Relaxed structures: Fm-3m BaF2(110) on Cmcm BaPdS2(110)

4 cells of BaF2(110) on 3 of BaPdS2(110), with [001] along [1-10]; the film is strained by +2.7% and −3.4% in the plane and +0.2% along its normal. The learned potential PET-MAD placed the film on the substrate, for up to three pairs of terminations. DFT then relaxed up to 6 Å on each side of the interface, with the rest of the substrate held and the rest of the film rigid, and the same atoms of each slab alone.

The interface (60 Ba, 72 F, 24 Pd and 48 S atoms), relaxed in r2SCAN+rVV10:
204
Lattice="0 6.3187 0 -16.8144 0 0 0 0 56" pbc="T T F"
S -12.611 4.353 7.537
S -7.006 4.353 7.537
S -1.401 4.353 7.537
Ba -12.608 1.13 7.747
Ba -7.003 1.13 7.747
Ba -1.399 1.13 7.747
S -15.41 6.271 8.568
S -9.805 6.271 8.568
S -4.2 6.271 8.568
Pd -16.803 4.503 9.413
Pd -14.016 4.508 9.418
Pd -11.199 4.503 9.413
Pd -8.411 4.508 9.418
Pd -5.594 4.503 9.413
Pd -2.806 4.508 9.418
S -12.608 2.796 10.286
S -7.004 2.796 10.286
S -1.399 2.796 10.286
S -15.412 4.587 11.366
S -9.807 4.587 11.366
S -4.203 4.587 11.366
Ba -15.41 1.384 11.469
Ba -9.806 1.384 11.469
Ba -4.201 1.384 11.469
Ba -12.611 4.122 13.174
Ba -7.006 4.122 13.174
Ba -1.401 4.122 13.174
S -12.611 0.945 13.264
S -7.006 0.945 13.264
S -1.401 0.945 13.264
S -15.413 2.681 14.367
S -9.808 2.681 14.367
S -4.204 2.681 14.367
Pd -14.012 0.95 15.173
Pd -11.21 0.95 15.173
Pd -8.407 0.95 15.173
Pd -5.605 0.95 15.173
Pd -2.802 0.95 15.173
Pd 0 0.95 15.173
S -12.611 5.538 15.98
S -7.006 5.538 15.98
S -1.401 5.538 15.98
S -15.413 0.955 17.083
S -9.808 0.955 17.083
S -4.204 0.955 17.083
Ba -15.413 4.097 17.173
Ba -9.808 4.097 17.173
Ba -4.204 4.097 17.173
Ba -12.611 0.487 18.894
Ba -7.006 0.487 18.894
Ba -1.401 0.487 18.894
S -12.611 3.629 18.984
S -7.006 3.629 18.984
S -1.401 3.629 18.984
S -15.413 5.365 20.087
S -9.808 5.365 20.087
S -4.204 5.365 20.087
Pd -14.012 3.634 20.893
Pd -11.21 3.634 20.893
Pd -8.407 3.634 20.893
Pd -5.605 3.634 20.893
Pd -2.802 3.634 20.893
Pd 0 3.634 20.893
S -12.611 1.904 21.7
S -7.006 1.904 21.7
S -1.401 1.904 21.7
S -15.413 3.639 22.803
S -9.808 3.639 22.803
S -4.204 3.639 22.803
Ba -15.413 0.463 22.893
Ba -9.808 0.463 22.893
Ba -4.204 0.463 22.893
Ba -12.598 3.158 24.608
Ba -1.417 3.16 24.607
S -7.006 6.265 24.621
Ba -7.01 3.142 24.665
S -12.623 6.276 24.668
S -1.387 6.278 24.666
S -15.412 1.748 25.774
S -9.865 1.723 25.825
S -4.144 1.734 25.817
Pd -16.812 0.025 26.58
Pd -14.014 0.025 26.581
Pd -11.245 6.286 26.604
Pd -8.401 6.274 26.554
Pd -5.604 6.284 26.55
Pd -2.764 6.301 26.601
S -12.694 4.582 27.542
S -6.994 4.593 27.473
S -1.327 4.589 27.543
S -4.218 0.007 28.374
S -15.414 0.126 28.418
S -9.79 6.299 28.375
Ba -10.123 3.192 28.65
Ba -3.919 3.216 28.637
Ba -15.422 3.287 28.572
F -11.158 1.682 30.834
F -2.897 1.681 30.842
Ba -13.255 6.268 30.81
Ba -0.803 6.27 30.801
F -15.437 1.701 30.902
F -15.434 4.646 30.927
F -11.113 4.656 30.943
F -2.945 4.656 30.936
F -7.033 1.574 31.15
Ba -5.007 6.313 31.247
F -7.032 4.777 31.265
Ba -9.056 6.311 31.26
F -13.327 1.465 33.036
F -0.731 1.465 33.035
F -13.339 4.787 33.04
F -0.721 4.789 33.035
Ba -15.438 3.124 33.082
Ba -11.284 3.136 33.126
Ba -2.777 3.136 33.121
Ba -7.029 3.141 33.246
F -9.177 1.573 33.29
F -4.884 1.57 33.284
F -9.179 4.709 33.299
F -4.88 4.714 33.291
F -15.437 1.597 35.316
F -15.438 4.667 35.317
Ba -13.355 6.292 35.316
Ba -0.707 6.292 35.314
F -7.029 1.55 35.405
F -11.28 1.587 35.352
F -2.78 1.588 35.35
F -11.282 4.678 35.351
F -7.029 4.718 35.409
F -2.777 4.677 35.35
Ba -9.161 6.293 35.423
Ba -4.898 6.293 35.419
F -13.335 1.531 37.55
F -9.131 1.531 37.55
F -4.928 1.531 37.55
F -0.724 1.531 37.55
Ba -15.437 3.133 37.55
Ba -11.233 3.133 37.55
Ba -7.03 3.133 37.55
Ba -2.826 3.133 37.55
F -13.335 4.736 37.55
F -9.131 4.736 37.55
F -4.928 4.736 37.55
F -0.724 4.736 37.55
F -15.437 1.577 39.731
F -11.233 1.577 39.731
F -7.029 1.577 39.731
F -2.826 1.577 39.731
F -15.437 4.69 39.731
F -11.233 4.69 39.731
F -7.03 4.69 39.731
F -2.826 4.69 39.731
Ba -13.335 6.293 39.731
Ba -9.131 6.293 39.731
Ba -4.928 6.293 39.731
Ba -0.724 6.293 39.731
F -13.335 1.531 41.913
F -9.131 1.531 41.913
F -4.928 1.531 41.913
F -0.724 1.531 41.913
Ba -15.437 3.133 41.913
Ba -11.233 3.133 41.913
Ba -7.03 3.133 41.913
Ba -2.826 3.133 41.913
F -13.335 4.736 41.913
F -9.131 4.736 41.913
F -4.928 4.736 41.913
F -0.724 4.736 41.913
F -15.438 1.59 44.115
F -11.234 1.59 44.115
F -7.03 1.59 44.115
F -2.827 1.59 44.115
F -15.436 4.677 44.116
F -11.232 4.677 44.116
F -7.029 4.677 44.116
F -2.825 4.677 44.116
Ba -13.337 6.293 44.08
Ba -9.133 6.293 44.08
Ba -4.929 6.293 44.08
Ba -0.726 6.293 44.08
F -13.335 1.516 46.276
F -9.131 1.516 46.276
F -4.928 1.516 46.276
F -0.724 1.516 46.276
F -13.336 4.754 46.278
F -9.133 4.754 46.278
F -4.929 4.754 46.278
F -0.725 4.754 46.278
Ba -15.439 3.135 46.37
Ba -11.236 3.135 46.37
Ba -7.032 3.135 46.37
Ba -2.828 3.135 46.37
Ba -13.335 6.293 48.345
Ba -9.131 6.293 48.345
Ba -4.928 6.293 48.345
Ba -0.724 6.293 48.345
F -15.435 1.466 48.444
F -11.232 1.466 48.444
F -7.028 1.466 48.444
F -2.825 1.466 48.444
F -15.434 4.802 48.455
F -11.23 4.802 48.455
F -7.027 4.802 48.455
F -2.823 4.802 48.455

The strained slab of Fm-3m BaF2(110) alone (36 Ba and 72 F atoms), relaxed in r2SCAN+rVV10:
108
Lattice="0 6.3187 0 -16.8144 0 0 0 0 30.72" pbc="T T F"
F -15.435 1.47 6.646
F -11.231 1.473 6.644
F -7.028 1.47 6.646
F -2.825 1.472 6.643
F -15.433 4.808 6.634
F -11.23 4.807 6.636
F -7.027 4.807 6.639
F -2.822 4.806 6.635
Ba -13.334 6.299 6.747
Ba -9.132 6.299 6.747
Ba -4.928 6.298 6.747
Ba -0.724 6.298 6.746
Ba -15.438 3.139 8.717
Ba -11.235 3.14 8.723
Ba -7.031 3.14 8.724
Ba -2.827 3.14 8.719
F -13.336 1.521 8.817
F -9.13 1.523 8.816
F -4.927 1.522 8.816
F -0.723 1.521 8.816
F -13.338 4.759 8.815
F -9.132 4.758 8.816
F -4.928 4.758 8.815
F -0.724 4.759 8.815
F -15.437 1.595 10.98
F -11.234 1.595 10.979
F -7.03 1.595 10.979
F -2.826 1.595 10.979
F -15.436 4.683 10.982
F -11.233 4.681 10.978
F -7.029 4.681 10.979
F -2.824 4.681 10.979
Ba -13.338 6.298 11.015
Ba -9.133 6.298 11.014
Ba -4.927 6.298 11.014
Ba -0.725 6.298 11.015
F -13.335 1.535 13.181
F -9.131 1.535 13.181
F -4.928 1.535 13.181
F -0.724 1.535 13.181
Ba -15.437 3.138 13.181
Ba -11.233 3.138 13.181
Ba -7.029 3.138 13.181
Ba -2.826 3.138 13.181
F -13.334 4.74 13.181
F -9.131 4.74 13.181
F -4.927 4.74 13.181
F -0.724 4.74 13.181
F -15.436 1.581 15.363
F -11.233 1.581 15.363
F -7.029 1.581 15.363
F -2.825 1.581 15.363
F -15.436 4.695 15.363
F -11.233 4.695 15.363
F -7.029 4.695 15.363
F -2.826 4.695 15.363
Ba -13.335 6.297 15.363
Ba -9.131 6.297 15.363
Ba -4.928 6.297 15.363
Ba -0.724 6.297 15.363
F -13.335 1.535 17.544
F -9.131 1.535 17.544
F -4.928 1.535 17.544
F -0.724 1.535 17.544
Ba -15.437 3.138 17.544
Ba -11.233 3.138 17.544
Ba -7.029 3.138 17.544
Ba -2.826 3.138 17.544
F -13.334 4.74 17.544
F -9.131 4.74 17.544
F -4.927 4.74 17.544
F -0.724 4.74 17.544
F -15.437 1.595 19.747
F -11.234 1.595 19.747
F -7.03 1.595 19.747
F -2.826 1.595 19.747
F -15.436 4.681 19.747
F -11.232 4.681 19.747
F -7.029 4.681 19.747
F -2.825 4.681 19.747
Ba -13.336 6.298 19.711
Ba -9.133 6.298 19.711
Ba -4.929 6.298 19.711
Ba -0.725 6.298 19.711
F -13.334 1.521 21.908
F -9.131 1.521 21.908
F -4.927 1.521 21.908
F -0.724 1.521 21.908
F -13.336 4.758 21.909
F -9.132 4.758 21.909
F -4.929 4.758 21.909
F -0.725 4.758 21.909
Ba -15.439 3.139 22.002
Ba -11.235 3.139 22.002
Ba -7.032 3.139 22.002
Ba -2.828 3.139 22.002
Ba -13.335 6.298 23.977
Ba -9.131 6.298 23.977
Ba -4.928 6.298 23.977
Ba -0.724 6.298 23.977
F -15.435 1.47 24.076
F -11.232 1.47 24.076
F -7.028 1.47 24.076
F -2.825 1.47 24.076
F -15.434 4.807 24.086
F -11.23 4.807 24.086
F -7.027 4.807 24.086
F -2.823 4.807 24.086
